Relaxed structures: I41/amd TaBO4(110) on I-42d AgGaSe2(110)

4 cells of TaBO4(110) on 2 of AgGaSe2(110), with [1-10] along [1-10]; the film is strained by −0.2% and −3.6% in the plane and +2.2% along its normal. The learned potential PET-MAD placed the film on the substrate, for up to three pairs of terminations. DFT then relaxed up to 6 Å on each side of the interface, with the rest of the substrate held and the rest of the film rigid, and the same atoms of each slab alone.

The interface (22 Ag, 32 B, 22 Ga, 128 O, 44 Se and 32 Ta atoms), relaxed in r2SCAN+rVV10:
280
Lattice="5.17 6.6954 0 -8.6709 6.6954 0 0 0 56" pbc="T T F"
Se -4.032 6.029 7.515
Se 2.889 6.029 7.515
Se 0 2.494 8.177
Se -1.75 9.19 8.177
Ag -4.598 3.78 8.621
Ag 2.323 3.78 8.621
Ga -2.223 6.889 8.632
Ga 4.698 6.889 8.632
Ag -4.92 6.541 9.932
Ag 2.001 6.541 9.932
Se -0.65 5.835 10.081
Se -2.401 12.53 10.081
Ga -0.903 3.424 10.19
Ga -2.653 10.119 10.19
Se -3.149 2.532 10.379
Se -4.899 9.227 10.379
Se 0.272 2.64 12.175
Se -1.478 9.336 12.175
Ag -0.018 0.014 12.32
Ag -1.768 6.71 12.32
Ga -6.093 10.031 12.31
Ga 0.827 10.031 12.31
Se -4.227 5.754 12.402
Se 2.694 5.754 12.402
Se -5.082 9.103 14.29
Se 1.839 9.103 14.29
Ag -0.875 3.348 14.42
Ga -5.211 6.695 14.42
Ga 1.71 6.695 14.42
Ag -2.626 10.043 14.42
Se -7.508 5.961 14.55
Se -0.587 5.961 14.55
Se -4.047 5.961 16.405
Se 2.873 5.961 16.405
Ga 0 0 16.535
Ag -4.336 3.348 16.535
Ag 2.585 3.348 16.535
Ga -1.75 6.695 16.535
Se 0.129 2.408 16.665
Se -1.621 9.103 16.665
Se -0.746 5.755 18.52
Se -2.497 12.451 18.52
Ga -0.875 3.348 18.65
Ag -5.211 6.695 18.65
Ag 1.71 6.695 18.65
Ga -2.626 10.043 18.65
Se -3.172 2.614 18.78
Se -4.923 9.309 18.78
Se 0.288 2.614 20.634
Se -1.462 9.309 20.634
Ag 0 0 20.765
Ga -4.335 3.348 20.765
Ga 2.585 3.348 20.765
Ag -1.75 6.695 20.765
Se -4.206 5.755 20.895
Se 2.714 5.755 20.895
Se -5.082 9.103 22.749
Se 1.839 9.103 22.749
Ag -0.875 3.348 22.879
Ga -5.211 6.695 22.879
Ga 1.71 6.695 22.879
Ag -2.626 10.043 22.879
Se -7.508 5.961 23.009
Se -0.587 5.961 23.009
Se 2.946 5.879 24.802
Ag -4.275 3.521 24.942
Ga 0.035 0.061 24.976
Ag 2.478 3.263 24.984
Se -4.163 6.123 24.999
Ga -1.818 6.667 24.97
Se -1.537 9.094 25.11
Se 0.018 2.433 25.217
Se -0.607 5.625 26.786
Ag 1.752 6.795 26.923
Ga -2.688 10.095 26.969
Se -2.513 12.525 27.002
Se -3.172 2.641 27.193
Se -4.923 9.24 27.202
Ga -0.826 3.264 27.39
Ag -5.148 6.591 27.782
Ag 4.129 6.337 28.514
Ag -1.192 7.167 28.68
Ga -4.559 3.551 28.958
Ga 2.591 3.615 28.977
Se -1.741 9.65 29.096
Se 0.575 2.3 29.178
Se -3.46 5.582 29.473
Se 1.768 5.785 29.528
O 0.908 9.003 30.341
O 4.49 6.177 30.923
O -4.793 7.855 30.887
O -5.614 10.156 30.865
O -1.641 1.789 31.044
O -0.602 4.485 31.026
O -6.133 5.313 31.104
O -1.353 6.899 31.059
B -5.251 8.976 31.642
Ta 1.157 4.022 31.722
B 3.914 7.312 31.732
B -0.957 5.669 31.752
Ta -3.152 7.271 31.796
Ta 1.843 8.878 31.876
B -0.549 11.051 32.004
Ta -2.699 12.371 31.978
O -4.465 3.986 32.439
O 2.634 7.114 32.533
O -6.534 8.912 32.462
O -2.193 5.562 32.611
O 0.319 5.718 32.587
O -3.993 9.059 32.552
O -1.715 10.591 32.617
O -0.102 0.677 32.671
O -4.267 6.481 33.244
O 0.538 8.157 33.237
O -2.345 3.126 33.322
O 0.114 3.186 33.274
O 2.366 4.72 33.258
O -1.965 8.1 33.299
O -3.83 11.485 33.272
O -6.721 6.466 33.36
Ta 1.463 6.447 34.047
B -0.703 8.133 34.042
Ta 1.067 1.519 34.058
B -1.1 3.159 34.082
Ta -3.286 4.811 34.057
B 3.581 4.768 34.056
B -5.459 6.493 34.093
Ta -2.884 9.77 34.074
O 3.342 5.971 34.845
O -5.711 7.698 34.849
O -0.975 9.339 34.844
O -0.816 1.966 34.874
O -1.402 4.345 34.871
O -5.17 5.288 34.851
O -0.411 6.955 34.856
O -4.765 10.284 34.855
O 1.549 2.785 35.516
O -3.783 3.489 35.512
O 0.97 5.155 35.514
O -2.799 6.127 35.5
O -8.115 6.851 35.519
O 1.97 7.799 35.499
O -3.358 8.508 35.529
O -2.374 11.143 35.5
B 1.258 3.968 36.305
Ta -0.911 5.64 36.307
B -3.078 7.315 36.305
Ta 3.842 7.313 36.307
Ta -5.246 8.987 36.307
B 1.675 8.989 36.305
Ta -0.494 10.661 36.307
B -2.66 12.337 36.305
O -2.28 2.306 37.11
O 0.041 3.954 37.107
O 2.472 3.98 37.11
O -6.616 5.654 37.11
O -4.295 7.301 37.107
O -1.863 7.327 37.11
O 0.458 8.975 37.107
O -3.878 12.323 37.107
O -0.169 1.442 37.745
O -4.504 4.79 37.745
O -2.073 4.816 37.742
O 0.249 6.464 37.745
O 2.68 6.49 37.742
O -6.408 8.164 37.742
O -4.087 9.812 37.745
O -1.655 9.838 37.742
B 1.048 1.456 38.547
Ta -1.119 3.131 38.545
B -3.288 4.803 38.547
Ta 3.634 4.805 38.545
Ta -5.454 6.479 38.545
B 1.465 6.477 38.547
Ta -0.701 8.153 38.545
B -2.87 9.825 38.547
O 0.767 2.651 39.342
O -3.004 3.61 39.343
O 1.748 5.284 39.343
O -3.569 5.999 39.342
O -7.34 6.957 39.343
O 1.184 7.673 39.342
O -2.587 8.631 39.343
O -3.151 11.021 39.342
O -1.609 1.815 39.993
O -0.626 4.449 39.989
O -5.945 5.163 39.993
O 4.126 6.122 39.989
O -1.192 6.837 39.993
O -4.962 7.796 39.989
O -0.209 9.47 39.989
O -5.528 10.184 39.993
Ta 1.257 3.966 40.79
B -0.91 5.641 40.788
Ta -3.079 7.313 40.79
B 3.843 7.315 40.788
B -5.245 8.989 40.788
Ta 1.674 8.987 40.79
B -0.493 10.663 40.788
Ta -2.661 12.335 40.79
O -0.113 0.632 41.593
O -4.448 3.98 41.593
O -2.127 5.628 41.59
O 0.305 5.654 41.593
O 2.626 7.301 41.59
O -6.463 8.975 41.59
O -4.031 9.001 41.593
O -1.71 10.649 41.59
O -2.336 3.116 42.228
O 0.095 3.142 42.225
O 2.416 4.79 42.228
O -6.672 6.464 42.228
O -4.241 6.49 42.225
O -1.919 8.138 42.228
O 0.512 8.164 42.225
O -3.823 11.512 42.225
Ta 1.049 1.457 43.028
B -1.12 3.13 43.03
Ta -3.286 4.805 43.028
B 3.633 4.803 43.03
B -5.455 6.477 43.03
Ta 1.466 6.479 43.028
B -0.703 8.151 43.03
Ta -2.869 9.826 43.028
O -0.832 1.942 43.825
O -1.405 4.319 43.824
O -5.167 5.29 43.825
O 3.348 5.993 43.824
O -0.414 6.963 43.825
O -5.741 7.667 43.824
O -0.988 9.341 43.824
O -4.75 10.311 43.825
O 1.544 2.78 44.467
O -3.782 3.484 44.468
O 0.97 5.157 44.468
O -2.792 6.128 44.467
O -8.118 6.831 44.468
O 1.961 7.802 44.467
O -3.365 8.505 44.468
O -2.374 11.149 44.467
B 1.258 3.969 45.244
B -3.077 7.316 45.244
B 1.676 8.99 45.244
B -2.66 12.338 45.244
Ta -0.91 5.641 45.277
Ta 3.843 7.315 45.277
Ta -5.246 8.989 45.277
Ta -0.493 10.663 45.277
O -2.257 2.35 46.032
O 0.022 3.914 46.034
O 2.495 4.024 46.032
O -6.593 5.697 46.032
O -4.314 7.261 46.034
O -1.84 7.371 46.032
O 0.439 8.935 46.034
O -3.897 12.283 46.034
O -0.189 1.312 46.773
O -4.524 4.659 46.773
O -2.047 4.949 46.776
O 0.228 6.333 46.773
O 2.706 6.623 46.776
O -6.382 8.296 46.776
O -4.107 9.681 46.773
O -1.63 9.97 46.776
Ta -1.117 3.129 47.434
Ta 3.636 4.803 47.434
Ta -5.452 6.477 47.434
Ta -0.699 8.151 47.434
B 1.051 1.456 47.674
B -3.285 4.803 47.674
B 1.468 6.477 47.674
B -2.868 9.825 47.674
O 0.47 2.604 48.416
O -2.705 3.654 48.416
O 2.048 5.328 48.416
O -3.866 5.952 48.416
O -7.04 7.002 48.416
O 0.887 7.626 48.416
O -2.287 8.676 48.416
O -3.449 10.973 48.416

The strained slab of I41/amd TaBO4(110) alone (32 B, 128 O and 32 Ta atoms), relaxed in r2SCAN+rVV10:
192
Lattice="5.17 6.6954 0 -8.6709 6.6954 0 0 0 32" pbc="T T F"
O 0.707 8.774 6.988
O -0.337 4.499 7.525
O 4.443 6.153 7.524
O -1.498 6.801 7.547
O -4.663 7.858 7.532
O -1.648 1.79 7.594
O -6.207 5.257 7.613
O -5.815 10.161 7.565
B -0.912 5.639 8.265
B 3.875 7.32 8.291
B -5.255 8.994 8.274
Ta 1.761 8.862 8.353
Ta 1.234 3.96 8.519
Ta -3.081 7.31 8.512
B -0.578 11.025 8.526
Ta -2.741 12.372 8.558
O -4.47 4 8.941
O 2.6 7.091 9.091
O -2.178 5.489 9.155
O 0.302 5.748 9.197
O -6.505 8.825 9.158
O -4.003 9.118 9.198
O -1.728 10.586 9.208
O -0.103 0.684 9.256
O 0.105 3.143 9.906
O 2.364 4.725 9.948
O -4.245 6.464 9.873
O -1.942 8.116 9.906
O 0.545 8.191 9.887
O -3.833 11.513 9.916
O -2.367 3.095 9.957
O -6.715 6.427 9.961
Ta 1.058 1.461 10.699
B -1.145 3.126 10.707
Ta -3.272 4.768 10.658
B 3.602 4.791 10.718
B -5.46 6.462 10.707
Ta 1.457 6.49 10.659
B -0.669 8.151 10.677
Ta -2.883 9.801 10.703
O -0.825 1.945 11.506
O -1.4 4.333 11.489
O -5.167 5.25 11.45
O 3.345 5.997 11.471
O -0.413 6.966 11.483
O -5.716 7.659 11.487
O -0.985 9.342 11.472
O -4.754 10.306 11.507
O 1.551 2.774 12.13
O -3.786 3.482 12.137
O 0.968 5.16 12.132
O -2.794 6.114 12.111
O -8.113 6.832 12.141
O 1.964 7.794 12.128
O -3.36 8.501 12.136
O -2.376 11.143 12.124
B 1.257 3.961 12.927
Ta -0.912 5.633 12.929
B -3.079 7.309 12.927
Ta 3.841 7.307 12.929
Ta -5.247 8.981 12.929
B 1.674 8.983 12.927
Ta -0.495 10.655 12.929
B -2.661 12.33 12.927
O -2.281 2.299 13.732
O 0.039 3.947 13.729
O 2.471 3.973 13.732
O -6.617 5.647 13.732
O -4.296 7.295 13.729
O -1.864 7.321 13.732
O 0.457 8.969 13.729
O -3.879 12.316 13.729
O -0.17 1.436 14.368
O -4.505 4.783 14.368
O -2.074 4.81 14.364
O 0.248 6.457 14.368
O 2.679 6.484 14.364
O -6.409 8.157 14.364
O -4.088 9.805 14.368
O -1.657 9.831 14.364
B 1.047 1.449 15.17
Ta -1.119 3.124 15.168
B -3.289 4.797 15.17
Ta 3.633 4.798 15.168
Ta -5.455 6.472 15.168
B 1.464 6.471 15.17
Ta -0.702 8.146 15.168
B -2.871 9.818 15.17
O 0.766 2.645 15.964
O -3.005 3.603 15.966
O 1.747 5.277 15.966
O -3.57 5.992 15.964
O -7.341 6.951 15.966
O 1.183 7.666 15.964
O -2.588 8.625 15.966
O -3.152 11.014 15.964
O -1.61 1.808 16.616
O -0.627 4.442 16.612
O -5.946 5.156 16.616
O 4.125 6.116 16.612
O -1.193 6.83 16.616
O -4.963 7.79 16.612
O -0.21 9.464 16.612
O -5.529 10.178 16.616
Ta 1.256 3.959 17.412
B -0.911 5.635 17.41
Ta -3.08 7.307 17.412
B 3.842 7.309 17.41
B -5.246 8.983 17.41
Ta 1.673 8.981 17.412
B -0.494 10.656 17.41
Ta -2.662 12.328 17.412
O -0.114 0.625 18.215
O -4.449 3.973 18.215
O -2.128 5.621 18.212
O 0.304 5.647 18.215
O 2.625 7.295 18.212
O -6.464 8.969 18.212
O -4.032 8.995 18.215
O -1.711 10.643 18.212
O 0.094 3.136 18.847
O -4.242 6.484 18.847
O 0.511 8.157 18.847
O -3.824 11.505 18.847
O -2.337 3.11 18.851
O 2.415 4.783 18.851
O -6.673 6.457 18.851
O -1.92 8.131 18.851
Ta 1.048 1.451 19.651
B -1.121 3.123 19.653
Ta -3.287 4.798 19.651
B 3.632 4.797 19.653
B -5.456 6.471 19.653
Ta 1.466 6.472 19.651
B -0.704 8.145 19.653
Ta -2.87 9.82 19.651
O -0.833 1.935 20.448
O -1.406 4.313 20.446
O -5.168 5.283 20.448
O 3.346 5.987 20.446
O -0.415 6.957 20.448
O -5.742 7.66 20.446
O -0.989 9.334 20.446
O -4.751 10.304 20.448
O 1.543 2.773 21.09
O -3.783 3.477 21.091
O 0.969 5.151 21.091
O -2.793 6.121 21.09
O -8.119 6.825 21.091
O 1.96 7.795 21.09
O -3.366 8.498 21.091
O -2.375 11.143 21.09
B 1.257 3.962 21.866
Ta -0.911 5.635 21.899
B -3.078 7.31 21.866
Ta 3.842 7.309 21.899
Ta -5.247 8.982 21.899
B 1.675 8.983 21.866
Ta -0.494 10.656 21.899
B -2.661 12.331 21.866
O -2.258 2.343 22.655
O 0.021 3.907 22.656
O 2.494 4.017 22.655
O -6.594 5.691 22.655
O -4.315 7.255 22.656
O -1.841 7.365 22.655
O 0.438 8.929 22.656
O -3.897 12.277 22.656
O -0.19 1.305 23.396
O -4.526 4.653 23.396
O -2.048 4.942 23.399
O 0.227 6.327 23.396
O 2.705 6.616 23.399
O -6.383 8.29 23.399
O -4.108 9.674 23.396
O -1.631 9.964 23.399
Ta -1.118 3.123 24.056
Ta 3.635 4.796 24.056
Ta -5.453 6.47 24.056
Ta -0.7 8.144 24.056
B 1.05 1.449 24.296
B -3.286 4.797 24.296
B 1.467 6.47 24.296
B -2.869 9.818 24.296
O 0.469 2.598 25.038
O -2.706 3.648 25.038
O 2.047 5.322 25.038
O -3.867 5.945 25.038
O -7.041 6.995 25.038
O 0.886 7.619 25.038
O -2.288 8.669 25.038
O -3.45 10.967 25.038
